Relaxed crystal structures

Na2CdTeS (P3m1), relaxed in r2SCAN:
{"group": "P3m1", "cell": {"a": 4.596, "c": 7.208}, "sites": [["Na", "1a", 0, 0, 0], ["Na", "1b", "1/3", "2/3", 0.2709], ["Cd", "1c", "2/3", "1/3", 0.7181], ["Te", "1a", 0, 0, 0.558], ["S", "1c", "2/3", "1/3", 0.0707]]}

Cu2Al2TeS3 (C2), relaxed in r2SCAN:
{"group": "C2", "cell": {"a": 12.073, "b": 5.477, "c": 5.485, "beta": 116.09}, "sites": [["Cu", "4c", 0.1373, 0, 0.8612], ["Al", "4c", 0.1321, 0.5441, 0.4006], ["Te", "2a", 0, 0.2658, 0], ["S", "2b", 0, 0.7727, 0.5], ["S", "4c", 0.25, 0.2785, 0.7402]]}

Sr5Bi2Te2S6 (P-3m1), relaxed in r2SCAN:
{"group": "P-3m1", "cell": {"a": 4.279, "c": 27.979}, "sites": [["Sr", "1a", 0, 0, 0], ["Sr", "2d", "1/3", "2/3", 0.1246], ["Sr", "2d", "1/3", "2/3", 0.7508], ["Bi", "2c", 0, 0, 0.3746], ["Te", "2d", "1/3", "2/3", 0.5625], ["S", "2c", 0, 0, 0.1868], ["S", "2d", "1/3", "2/3", 0.3101], ["S", "2d", "1/3", "2/3", 0.9377]]}

Na2CdTeS (Ima2), relaxed in r2SCAN:
{"group": "Ima2", "cell": {"a": 6.304, "b": 12.076, "c": 7.235}, "sites": [["Cd", "4a", 0, 0, 0], ["Te", "4b", 0.25, 0.1372, 0.2322], ["S", "4b", 0.25, 0.8937, 0.775], ["Na", "4b", 0.25, 0.387, 0.1538], ["Na", "4b", 0.25, 0.6726, 0.8917]]}
